Relaxed structures from a DFT study of Sn on Rh's site at the coherent twin boundary on (111) in Rh (Fm-3m)

They can include metastable forms and reference structures, such as a clean host or a free molecule. Learned potentials proposed many of the starting structures, and made any amorphous part.

A guest at one site (Rh191Sn), relaxed in r2SCAN:
192
Lattice="8.0634 -4.6554 0 0 9.3109 0 0 0 35.1183" pbc="T T T"
Rh 5.376 -3.104 2.18
Rh 1.344 -0.775 2.178
Rh 4.032 -0.775 2.178
Rh 6.72 -0.776 2.184
Rh 0 1.551 2.178
Rh 2.688 1.552 2.185
Rh 5.375 1.551 2.178
Rh 1.344 3.88 2.178
Rh 4.031 3.88 2.178
Rh 6.719 3.879 2.184
Rh 0 6.207 2.18
Rh 2.688 6.208 2.184
Rh 6.722 -3.875 4.378
Rh 5.37 -1.551 4.378
Rh 8.051 -1.545 4.36
Rh 1.343 0.775 4.377
Rh 4.033 0.775 4.377
Rh 6.717 0.78 4.378
Rh 2.688 3.105 4.377
Rh 5.388 3.111 4.36
Rh 1.342 5.427 4.378
Rh 4.034 5.427 4.378
Rh 2.688 7.745 4.36
Rh 0.005 7.759 4.378
Rh 2.688 -0.023 6.541
Rh 1.324 2.339 6.541
Rh 4.052 2.339 6.541
Rh 6.716 -2.325 6.566
Rh 0 0 6.568
Rh 5.375 0 6.568
Rh 8.06 0.001 6.566
Rh 6.723 2.33 6.566
Rh 2.688 4.655 6.568
Rh 5.38 4.657 6.566
Rh 1.345 6.979 6.566
Rh 4.031 6.979 6.566
Rh 5.376 -3.104 8.777
Rh 8.026 -3.112 8.777
Rh 4.057 -0.804 8.777
Rh 6.724 -0.778 8.777
Rh 5.413 1.544 8.777
Sn 2.688 1.552 8.777
Rh 1.332 3.916 8.777
Rh 4.044 3.916 8.777
Rh 6.715 3.877 8.777
Rh 0 6.207 8.777
Rh 2.688 6.212 8.777
Rh 1.318 8.507 8.777
Rh 6.716 -2.325 10.989
Rh 0 0 10.987
Rh 2.688 -0.023 11.014
Rh 5.375 0 10.987
Rh 8.06 0.001 10.989
Rh 1.324 2.339 11.014
Rh 4.052 2.339 11.014
Rh 6.723 2.33 10.989
Rh 2.688 4.655 10.987
Rh 5.38 4.657 10.989
Rh 1.345 6.979 10.989
Rh 4.031 6.979 10.989
Rh 6.722 -3.875 13.176
Rh 5.37 -1.551 13.176
Rh 8.051 -1.545 13.195
Rh 1.343 0.775 13.178
Rh 4.033 0.775 13.178
Rh 6.717 0.78 13.176
Rh 2.688 3.105 13.178
Rh 5.388 3.111 13.195
Rh 1.342 5.427 13.176
Rh 4.034 5.427 13.176
Rh 2.688 7.745 13.195
Rh 0.005 7.759 13.176
Rh 5.376 -3.104 15.374
Rh 1.344 -0.775 15.376
Rh 4.032 -0.775 15.376
Rh 6.72 -0.776 15.371
Rh 0 1.551 15.376
Rh 2.688 1.552 15.369
Rh 5.375 1.551 15.376
Rh 1.344 3.88 15.376
Rh 4.031 3.88 15.376
Rh 6.719 3.879 15.371
Rh 0 6.207 15.374
Rh 2.688 6.208 15.371
Rh 4.031 -2.328 17.568
Rh 6.719 -2.327 17.568
Rh 2.688 0.001 17.566
Rh 5.377 -0.001 17.565
Rh 1.344 2.327 17.566
Rh 4.031 2.327 17.566
Rh 6.72 2.328 17.568
Rh -0.001 4.655 17.568
Rh 2.688 4.656 17.565
Rh 5.376 4.655 17.568
Rh 8.063 4.655 17.565
Rh 1.344 6.982 17.568
Rh 6.72 -3.879 19.759
Rh 2.688 -1.552 19.76
Rh 5.376 -1.552 19.759
Rh 1.345 0.776 19.761
Rh 4.031 0.776 19.761
Rh 6.719 0.776 19.759
Rh 0 3.104 19.76
Rh 2.688 3.103 19.761
Rh 5.375 3.104 19.76
Rh 1.344 5.431 19.759
Rh 4.032 5.431 19.759
Rh 0 7.759 19.759
Rh 5.376 -3.104 21.954
Rh 1.344 -0.776 21.954
Rh 4.032 -0.776 21.954
Rh 6.719 -0.776 21.953
Rh 0 1.552 21.954
Rh 2.688 1.552 21.955
Rh 5.376 1.552 21.954
Rh 1.344 3.88 21.954
Rh 4.032 3.88 21.954
Rh 6.72 3.88 21.953
Rh 0 6.207 21.954
Rh 2.688 6.207 21.953
Rh 4.032 -2.328 24.139
Rh 6.72 -2.328 24.139
Rh -0.001 0 24.139
Rh 2.688 0 24.139
Rh 5.376 0 24.139
Rh 1.344 2.328 24.139
Rh 4.031 2.328 24.139
Rh 6.719 2.328 24.139
Rh 0 4.655 24.139
Rh 2.688 4.656 24.139
Rh 5.376 4.655 24.139
Rh 1.344 6.983 24.139
Rh 6.719 -3.879 26.336
Rh 2.688 -1.552 26.336
Rh 5.375 -1.552 26.336
Rh 1.344 0.776 26.336
Rh 4.031 0.776 26.336
Rh 6.72 0.776 26.336
Rh 0 3.104 26.336
Rh 2.688 3.103 26.336
Rh 5.376 3.104 26.336
Rh 1.343 5.431 26.336
Rh 4.032 5.431 26.336
Rh 0 7.759 26.336
Rh 4.032 -2.328 28.534
Rh 6.72 -2.328 28.534
Rh -0.001 0 28.534
Rh 2.688 0 28.534
Rh 5.376 0 28.534
Rh 1.344 2.328 28.534
Rh 4.031 2.328 28.534
Rh 6.719 2.328 28.534
Rh 0 4.655 28.534
Rh 2.688 4.656 28.534
Rh 5.376 4.655 28.534
Rh 1.344 6.983 28.534
Rh 5.376 -3.104 30.719
Rh 1.344 -0.776 30.719
Rh 4.032 -0.776 30.719
Rh 6.719 -0.776 30.72
Rh 0 1.552 30.719
Rh 2.688 1.552 30.718
Rh 5.376 1.552 30.719
Rh 1.344 3.88 30.719
Rh 4.032 3.88 30.719
Rh 6.72 3.88 30.72
Rh 0 6.207 30.719
Rh 2.688 6.207 30.72
Rh 6.72 -3.879 32.914
Rh 2.688 -1.552 32.913
Rh 5.376 -1.552 32.914
Rh 1.345 0.776 32.912
Rh 4.031 0.776 32.912
Rh 6.719 0.776 32.914
Rh 0 3.104 32.913
Rh 2.688 3.103 32.912
Rh 5.375 3.104 32.913
Rh 1.344 5.431 32.914
Rh 4.032 5.431 32.914
Rh 0 7.759 32.914
Rh 4.031 -2.328 35.105
Rh 6.719 -2.327 35.105
Rh 2.688 0.001 35.107
Rh 5.377 -0.001 35.108
Rh 1.344 2.327 35.107
Rh 4.031 2.327 35.107
Rh 6.72 2.328 35.105
Rh -0.001 4.655 35.105
Rh 2.688 4.656 35.108
Rh 5.376 4.655 35.105
Rh 8.063 4.655 35.108
Rh 1.344 6.982 35.105

A guest at one site (Rh191Sn), relaxed in r2SCAN:
192
Lattice="8.0634 -4.6554 0 0 9.3109 0 0 0 35.1183" pbc="T T T"
Rh 5.365 -3.097 2.165
Rh 1.344 -0.776 2.177
Rh 4.028 -0.772 2.184
Rh 6.718 -0.781 2.184
Rh 0 1.552 2.177
Rh 2.699 1.558 2.165
Rh 5.381 1.553 2.184
Rh 1.346 3.875 2.184
Rh 4.035 3.884 2.184
Rh 6.72 3.88 2.177
Rh 0 6.195 2.165
Rh 2.683 6.208 2.184
Rh 6.698 -3.867 4.346
Rh 1.365 0.788 4.346
Rh 0 7.735 4.346
Rh 2.686 -1.551 4.385
Rh 5.37 -1.55 4.38
Rh 4.037 0.78 4.38
Rh 6.721 0.77 4.38
Rh 0 3.101 4.385
Rh 2.694 3.106 4.38
Rh 5.378 3.105 4.385
Rh 1.343 5.425 4.38
Rh 4.027 5.435 4.38
Rh 4.032 -2.328 6.578
Rh 6.703 -2.3 6.576
Sn 0 0 6.589
Rh 2.72 0 6.576
Rh 5.376 0 6.576
Rh 4.031 2.327 6.578
Rh 6.704 2.299 6.576
Rh 1.36 2.356 6.576
Rh 0 4.656 6.578
Rh 2.688 4.655 6.576
Rh 5.343 4.656 6.576
Rh 1.36 6.955 6.576
Rh 5.376 -3.104 8.785
Rh 1.372 -0.792 8.818
Rh 4.035 -0.776 8.786
Rh 6.718 -0.773 8.786
Rh 5.374 1.549 8.786
Rh 0 1.584 8.818
Rh 2.687 1.552 8.785
Rh 1.345 3.883 8.786
Rh 4.029 3.879 8.786
Rh 6.692 3.864 8.818
Rh 0 6.208 8.785
Rh 2.69 6.205 8.786
Rh 4.031 -2.328 10.99
Rh 6.715 -2.327 10.996
Rh 0 0 10.985
Rh 2.691 0.004 10.996
Rh 5.376 0 10.99
Rh 1.349 2.329 10.996
Rh 4.032 2.328 10.99
Rh 6.721 2.323 10.996
Rh 0 4.655 10.99
Rh 2.688 4.655 10.99
Rh 5.372 4.659 10.996
Rh 1.342 6.978 10.996
Rh 6.72 -3.88 13.176
Rh 2.689 -1.552 13.178
Rh 5.375 -1.551 13.176
Rh 1.344 0.776 13.176
Rh 4.033 0.776 13.176
Rh 6.719 0.775 13.176
Rh 0 3.105 13.178
Rh 2.688 3.104 13.176
Rh 5.374 3.103 13.178
Rh 1.344 5.431 13.176
Rh 4.031 5.431 13.176
Rh 0 7.759 13.176
Rh 5.375 -3.103 15.371
Rh 1.344 -0.776 15.371
Rh 4.032 -0.776 15.371
Rh 6.719 -0.776 15.371
Rh 0 1.551 15.371
Rh 2.688 1.552 15.371
Rh 5.376 1.552 15.371
Rh 1.344 3.879 15.371
Rh 4.032 3.88 15.371
Rh 6.72 3.88 15.371
Rh 0 6.207 15.371
Rh 2.687 6.207 15.371
Rh 4.032 -2.328 17.564
Rh 6.72 -2.328 17.565
Rh 0 0 17.564
Rh 2.688 0 17.565
Rh 5.376 0 17.563
Rh 1.344 2.327 17.565
Rh 4.032 2.328 17.564
Rh 6.72 2.328 17.565
Rh 0 4.655 17.564
Rh 2.688 4.655 17.563
Rh 5.376 4.656 17.565
Rh 1.344 6.983 17.565
Rh 6.72 -3.88 19.757
Rh 2.688 -1.552 19.757
Rh 5.376 -1.552 19.757
Rh 1.344 0.776 19.757
Rh 4.032 0.776 19.757
Rh 6.719 0.776 19.757
Rh 0 3.103 19.757
Rh 2.688 3.104 19.757
Rh 5.376 3.104 19.757
Rh 1.344 5.431 19.757
Rh 4.032 5.431 19.757
Rh 0 7.759 19.757
Rh 5.376 -3.104 21.951
Rh 1.344 -0.776 21.952
Rh 4.032 -0.776 21.951
Rh 6.72 -0.776 21.951
Rh 0 1.552 21.952
Rh 2.688 1.552 21.951
Rh 5.376 1.552 21.951
Rh 1.344 3.88 21.951
Rh 4.032 3.879 21.951
Rh 6.719 3.879 21.952
Rh 0 6.207 21.951
Rh 2.688 6.207 21.951
Rh 4.032 -2.328 24.137
Rh 6.719 -2.328 24.136
Rh 0 0 24.136
Rh 2.688 0 24.136
Rh 5.376 0 24.136
Rh 1.344 2.328 24.136
Rh 4.032 2.328 24.137
Rh 6.72 2.328 24.136
Rh 0 4.655 24.137
Rh 2.688 4.655 24.136
Rh 5.376 4.656 24.136
Rh 1.344 6.983 24.136
Rh 6.72 -3.88 26.334
Rh 2.688 -1.552 26.334
Rh 5.376 -1.552 26.334
Rh 1.344 0.776 26.334
Rh 4.032 0.776 26.334
Rh 6.719 0.776 26.334
Rh 0 3.104 26.334
Rh 2.688 3.104 26.334
Rh 5.376 3.104 26.334
Rh 1.344 5.431 26.334
Rh 4.032 5.431 26.334
Rh 0 7.759 26.334
Rh 4.031 -2.327 28.533
Rh 6.719 -2.327 28.531
Rh 0 0 28.532
Rh 2.688 0 28.531
Rh 5.376 0 28.532
Rh 1.344 2.328 28.531
Rh 4.032 2.328 28.533
Rh 6.719 2.327 28.531
Rh 0 4.655 28.533
Rh 2.688 4.655 28.532
Rh 5.375 4.656 28.531
Rh 1.344 6.983 28.531
Rh 5.376 -3.104 30.717
Rh 1.343 -0.776 30.715
Rh 4.031 -0.776 30.718
Rh 6.72 -0.776 30.718
Rh 0 1.551 30.715
Rh 2.688 1.552 30.717
Rh 5.376 1.552 30.718
Rh 1.344 3.879 30.718
Rh 4.032 3.88 30.718
Rh 6.72 3.88 30.715
Rh 0 6.207 30.717
Rh 2.688 6.207 30.718
Rh 6.72 -3.88 32.911
Rh 2.688 -1.552 32.913
Rh 5.375 -1.552 32.91
Rh 1.344 0.776 32.911
Rh 4.032 0.777 32.91
Rh 6.72 0.775 32.91
Rh 0 3.104 32.913
Rh 2.689 3.104 32.91
Rh 5.375 3.103 32.913
Rh 1.344 5.43 32.91
Rh 4.031 5.432 32.91
Rh 0 7.76 32.911
Rh 4.032 -2.328 35.109
Rh 6.72 -2.327 35.101
Rh 0 0 35.106
Rh 2.688 -0.001 35.101
Rh 5.376 0 35.105
Rh 1.344 2.328 35.101
Rh 4.031 2.327 35.109
Rh 6.719 2.328 35.101
Rh 0 4.656 35.109
Rh 2.688 4.655 35.105
Rh 5.375 4.655 35.101
Rh 1.345 6.983 35.101

A guest at one site (Rh191Sn), relaxed in r2SCAN:
192
Lattice="8.0634 -4.6554 0 0 9.3109 0 0 0 35.1183" pbc="T T T"
Rh 8.042 -3.091 2.148
Rh 2.709 1.564 2.148
Rh 1.344 8.51 2.148
Rh 5.371 -3.099 2.185
Rh 4.029 -0.775 2.188
Rh 6.713 -0.774 2.185
Rh 5.38 1.556 2.185
Rh 1.344 3.877 2.188
Rh 4.038 3.881 2.185
Rh 6.722 3.881 2.188
Rh 0.002 6.201 2.185
Rh 2.686 6.201 2.185
Rh 5.375 -1.552 4.39
Rh 8.046 -1.523 4.389
Sn 1.344 0.776 4.383
Rh 4.066 0.776 4.389
Rh 6.72 0.776 4.39
Rh 2.705 3.133 4.389
Rh 5.376 3.104 4.39
Rh 8.047 3.074 4.389
Rh 1.344 5.431 4.39
Rh 4.032 5.431 4.39
Rh 6.686 5.431 4.389
Rh 2.705 7.73 4.389
Rh 4.038 -2.329 6.585
Rh 6.721 -2.329 6.581
Rh 2.705 -0.01 6.621
Rh 5.38 -0.005 6.585
Rh 1.344 2.348 6.621
Rh 4.03 2.327 6.581
Rh 6.713 2.326 6.585
Rh 8.046 4.645 6.621
Rh 0.002 4.661 6.585
Rh 2.686 4.661 6.585
Rh 5.371 4.651 6.585
Rh 1.344 6.985 6.581
Rh 8.061 -3.102 8.795
Rh 4.041 -0.781 8.807
Rh 6.724 -0.776 8.785
Rh 5.373 1.547 8.785
Rh 2.69 1.553 8.795
Rh 8.061 1.556 8.785
Rh 1.344 3.89 8.807
Rh 4.027 3.88 8.785
Rh 6.71 3.874 8.807
Rh 2.691 6.211 8.785
Rh 5.378 6.203 8.785
Rh 1.344 8.532 8.795
Rh 4.034 -2.328 10.989
Rh 6.719 -2.327 10.989
Rh 0 0 10.991
Rh 2.688 0 10.991
Rh 5.377 -0.001 10.989
Rh 1.344 2.328 10.991
Rh 4.032 2.328 10.989
Rh 6.718 2.327 10.989
Rh 0 4.658 10.989
Rh 2.687 4.658 10.989
Rh 5.374 4.654 10.989
Rh 1.344 6.982 10.989
Rh 6.719 -3.879 13.175
Rh 2.688 -1.552 13.175
Rh 5.375 -1.552 13.175
Rh 1.344 0.776 13.174
Rh 4.032 0.776 13.175
Rh 6.72 0.776 13.172
Rh 0 3.104 13.175
Rh 2.688 3.104 13.175
Rh 5.376 3.104 13.175
Rh 1.344 5.431 13.175
Rh 4.032 5.431 13.172
Rh 0 7.759 13.175
Rh 5.376 -3.103 15.369
Rh 1.344 -0.776 15.369
Rh 4.032 -0.776 15.369
Rh 6.72 -0.776 15.369
Rh 0 1.552 15.369
Rh 2.688 1.552 15.369
Rh 5.375 1.552 15.369
Rh 1.344 3.88 15.369
Rh 4.032 3.879 15.369
Rh 6.719 3.879 15.369
Rh 0 6.208 15.369
Rh 2.687 6.208 15.369
Rh 4.032 -2.328 17.562
Rh 6.72 -2.328 17.562
Rh 0 0 17.562
Rh 2.688 0 17.562
Rh 5.376 0 17.562
Rh 1.344 2.328 17.562
Rh 4.032 2.328 17.562
Rh 6.719 2.328 17.562
Rh 0 4.656 17.562
Rh 2.688 4.656 17.562
Rh 5.376 4.655 17.562
Rh 1.344 6.983 17.562
Rh 6.72 -3.88 19.755
Rh 2.688 -1.552 19.755
Rh 5.375 -1.552 19.755
Rh 1.344 0.776 19.755
Rh 4.032 0.776 19.755
Rh 6.72 0.776 19.755
Rh 0 3.104 19.755
Rh 2.688 3.104 19.755
Rh 5.376 3.104 19.755
Rh 1.344 5.431 19.755
Rh 4.032 5.431 19.755
Rh 0 7.759 19.755
Rh 5.376 -3.104 21.949
Rh 1.344 -0.776 21.949
Rh 4.032 -0.776 21.949
Rh 6.72 -0.776 21.949
Rh 0 1.552 21.949
Rh 2.688 1.552 21.949
Rh 5.376 1.552 21.949
Rh 1.344 3.88 21.949
Rh 4.032 3.879 21.949
Rh 6.719 3.879 21.949
Rh 0 6.207 21.949
Rh 2.688 6.207 21.949
Rh 4.032 -2.328 24.134
Rh 6.719 -2.328 24.134
Rh 0 0 24.134
Rh 2.688 0 24.134
Rh 5.376 0 24.134
Rh 1.344 2.328 24.134
Rh 4.032 2.328 24.134
Rh 6.719 2.328 24.134
Rh 0 4.656 24.134
Rh 2.688 4.656 24.134
Rh 5.376 4.655 24.134
Rh 1.344 6.983 24.134
Rh 6.719 -3.879 26.331
Rh 2.688 -1.552 26.331
Rh 5.375 -1.552 26.333
Rh 1.344 0.776 26.331
Rh 4.032 0.776 26.331
Rh 6.72 0.776 26.331
Rh 0 3.104 26.331
Rh 2.688 3.104 26.331
Rh 5.376 3.104 26.333
Rh 1.344 5.431 26.333
Rh 4.032 5.431 26.331
Rh 0 7.759 26.331
Rh 4.032 -2.327 28.53
Rh 6.72 -2.328 28.529
Rh 0.001 0 28.528
Rh 2.687 0 28.528
Rh 5.375 0 28.53
Rh 1.344 2.327 28.528
Rh 4.032 2.328 28.529
Rh 6.72 2.328 28.53
Rh 0 4.655 28.53
Rh 2.688 4.655 28.53
Rh 5.376 4.655 28.53
Rh 1.344 6.983 28.529
Rh 5.375 -3.103 30.714
Rh 1.344 -0.776 30.714
Rh 4.032 -0.776 30.717
Rh 6.719 -0.776 30.714
Rh 0 1.552 30.714
Rh 2.688 1.552 30.714
Rh 5.376 1.553 30.714
Rh 1.344 3.88 30.717
Rh 4.033 3.88 30.714
Rh 6.719 3.879 30.717
Rh 0 6.206 30.714
Rh 2.687 6.206 30.714
Rh 6.719 -3.88 32.906
Rh 2.689 -1.552 32.906
Rh 5.376 -1.552 32.913
Rh 1.344 0.776 32.91
Rh 4.032 0.775 32.906
Rh 6.72 0.776 32.91
Rh 0 3.104 32.906
Rh 2.688 3.104 32.906
Rh 5.376 3.104 32.913
Rh 1.344 5.431 32.913
Rh 4.032 5.431 32.91
Rh -0.001 7.759 32.906
Rh 6.709 -2.321 35.087
Rh 0 0 35.099
Rh 2.688 0 35.099
Rh 5.373 0.004 35.107
Rh 8.061 -0.005 35.107
Rh 1.344 2.328 35.099
Rh 4.043 2.334 35.087
Rh 6.725 2.328 35.107
Rh 2.69 4.651 35.107
Rh 5.379 4.66 35.107
Rh 1.344 6.971 35.087
Rh 4.026 6.984 35.107

A guest at one site (Rh191Sn), relaxed in r2SCAN:
192
Lattice="8.0634 -4.6554 0 0 9.3109 0 0 0 35.1183" pbc="T T T"
Rh 5.376 -3.104 2.193
Rh 8.029 -3.104 2.193
Rh 4.049 -0.805 2.193
Rh 6.72 -0.776 2.194
Sn 2.688 1.552 2.192
Rh 5.41 1.552 2.193
Rh 1.327 3.909 2.193
Rh 4.049 3.909 2.193
Rh 6.72 3.88 2.194
Rh 0 6.207 2.193
Rh 2.688 6.207 2.194
Rh 1.327 8.506 2.193
Rh 5.381 -1.553 4.398
Rh 2.688 -1.549 4.394
Rh 1.323 0.764 4.433
Rh 4.053 0.764 4.433
Rh 6.724 0.772 4.398
Rh 0.003 3.102 4.394
Rh 2.688 3.128 4.433
Rh 5.373 3.102 4.394
Rh 8.058 3.102 4.398
Rh 1.345 5.437 4.398
Rh 4.03 5.437 4.398
Rh 6.715 5.427 4.398
Rh 4.034 -2.323 6.586
Rh 6.723 -2.332 6.586
Rh 2.688 0 6.593
Rh 5.388 -0.007 6.606
Rh 1.344 2.328 6.593
Rh 4.032 2.328 6.593
Rh 6.716 2.323 6.586
Rh 8.051 4.648 6.606
Rh 0.005 4.655 6.586
Rh 2.688 4.669 6.606
Rh 5.37 4.655 6.586
Rh 1.342 6.988 6.586
Rh 5.376 -3.104 8.788
Rh 8.063 -3.104 8.792
Rh 4.032 -0.777 8.792
Rh 6.718 -0.775 8.784
Rh 2.688 1.552 8.788
Rh 5.376 1.552 8.792
Rh 1.343 3.88 8.792
Rh 4.032 3.88 8.792
Rh 6.721 3.88 8.784
Rh 0 6.207 8.788
Rh 2.688 6.206 8.784
Rh 1.344 8.534 8.792
Rh 6.719 -2.326 10.986
Rh 0 0 10.988
Rh 2.688 0 10.987
Rh 5.376 0 10.988
Rh 8.062 0 10.986
Rh 1.344 2.328 10.987
Rh 4.032 2.328 10.987
Rh 6.72 2.329 10.986
Rh 2.688 4.656 10.988
Rh 5.377 4.655 10.986
Rh 1.345 6.982 10.986
Rh 4.031 6.982 10.986
Rh 6.719 -3.88 13.173
Rh 2.688 -1.552 13.171
Rh 5.376 -1.552 13.173
Rh 1.344 0.776 13.172
Rh 4.032 0.776 13.172
Rh 6.72 0.776 13.173
Rh 0 3.104 13.171
Rh 2.688 3.104 13.172
Rh 5.376 3.104 13.171
Rh 1.344 5.432 13.173
Rh 4.032 5.432 13.173
Rh 0 7.759 13.173
Rh 5.376 -3.104 15.367
Rh 1.344 -0.776 15.366
Rh 4.032 -0.776 15.366
Rh 6.719 -0.776 15.365
Rh 0 1.552 15.366
Rh 2.688 1.552 15.366
Rh 5.376 1.552 15.366
Rh 1.344 3.879 15.366
Rh 4.032 3.879 15.366
Rh 6.72 3.88 15.365
Rh 0 6.207 15.367
Rh 2.688 6.207 15.365
Rh 4.032 -2.328 17.559
Rh 6.72 -2.328 17.559
Rh 0 0 17.559
Rh 2.688 0 17.559
Rh 5.376 0 17.559
Rh 1.344 2.328 17.559
Rh 4.032 2.328 17.559
Rh 6.719 2.328 17.559
Rh 0 4.655 17.559
Rh 2.688 4.656 17.559
Rh 5.376 4.655 17.559
Rh 1.344 6.983 17.559
Rh 6.72 -3.88 19.752
Rh 2.688 -1.552 19.752
Rh 5.376 -1.552 19.752
Rh 1.344 0.776 19.752
Rh 4.032 0.776 19.752
Rh 6.719 0.776 19.752
Rh 0 3.104 19.752
Rh 2.688 3.104 19.752
Rh 5.375 3.104 19.752
Rh 1.344 5.431 19.752
Rh 4.032 5.431 19.752
Rh 0 7.759 19.752
Rh 5.376 -3.104 21.947
Rh 1.344 -0.776 21.947
Rh 4.032 -0.776 21.947
Rh 6.719 -0.776 21.947
Rh 0 1.552 21.947
Rh 2.688 1.552 21.946
Rh 5.376 1.552 21.947
Rh 1.344 3.88 21.947
Rh 4.032 3.88 21.947
Rh 6.72 3.88 21.947
Rh 0 6.207 21.947
Rh 2.688 6.207 21.947
Rh 4.032 -2.328 24.132
Rh 6.72 -2.328 24.132
Rh 0 0 24.132
Rh 2.688 0 24.131
Rh 5.376 0 24.132
Rh 1.344 2.328 24.131
Rh 4.032 2.328 24.131
Rh 6.719 2.328 24.132
Rh 0 4.655 24.132
Rh 2.688 4.655 24.132
Rh 5.375 4.655 24.132
Rh 1.344 6.983 24.132
Rh 6.72 -3.879 26.33
Rh 2.688 -1.552 26.33
Rh 5.375 -1.552 26.33
Rh 1.344 0.776 26.328
Rh 4.031 0.776 26.328
Rh 6.72 0.776 26.33
Rh 0 3.103 26.33
Rh 2.688 3.103 26.328
Rh 5.375 3.103 26.33
Rh 1.344 5.431 26.33
Rh 4.032 5.431 26.33
Rh 0 7.759 26.33
Rh 6.719 -2.327 28.527
Rh 2.688 0 28.527
Rh 5.377 -0.001 28.529
Rh 8.062 0 28.527
Rh 1.344 2.327 28.527
Rh 4.031 2.327 28.527
Rh 6.72 2.329 28.527
Rh 2.688 4.657 28.529
Rh 5.377 4.656 28.527
Rh 8.062 4.655 28.529
Rh 1.344 6.982 28.527
Rh 4.031 6.982 28.527
Rh 5.376 -3.104 30.713
Rh 1.343 -0.776 30.709
Rh 4.032 -0.776 30.709
Rh 6.72 -0.776 30.717
Rh -0.001 1.551 30.709
Rh 2.688 1.552 30.713
Rh 5.376 1.551 30.709
Rh 1.344 3.88 30.709
Rh 4.032 3.88 30.709
Rh 6.719 3.879 30.717
Rh 0 6.207 30.713
Rh 2.688 6.208 30.717
Rh 6.723 -3.875 32.912
Rh 5.37 -1.551 32.912
Rh 8.053 -1.546 32.892
Rh 1.344 0.776 32.904
Rh 4.032 0.776 32.904
Rh 6.716 0.78 32.912
Rh 2.688 3.104 32.904
Rh 5.386 3.11 32.892
Rh 1.342 5.426 32.912
Rh 4.034 5.426 32.912
Rh 2.688 7.747 32.892
Rh 0.005 7.76 32.912
Rh 6.715 -2.323 35.108
Rh 0.003 0.002 35.111
Rh 2.688 -0.024 35.071
Rh 5.373 0.002 35.111
Rh 8.057 0.002 35.108
Rh 1.323 2.34 35.071
Rh 4.053 2.34 35.071
Rh 6.724 2.332 35.108
Rh 2.688 4.652 35.111
Rh 5.382 4.657 35.108
Rh 1.345 6.977 35.108
Rh 4.03 6.977 35.108
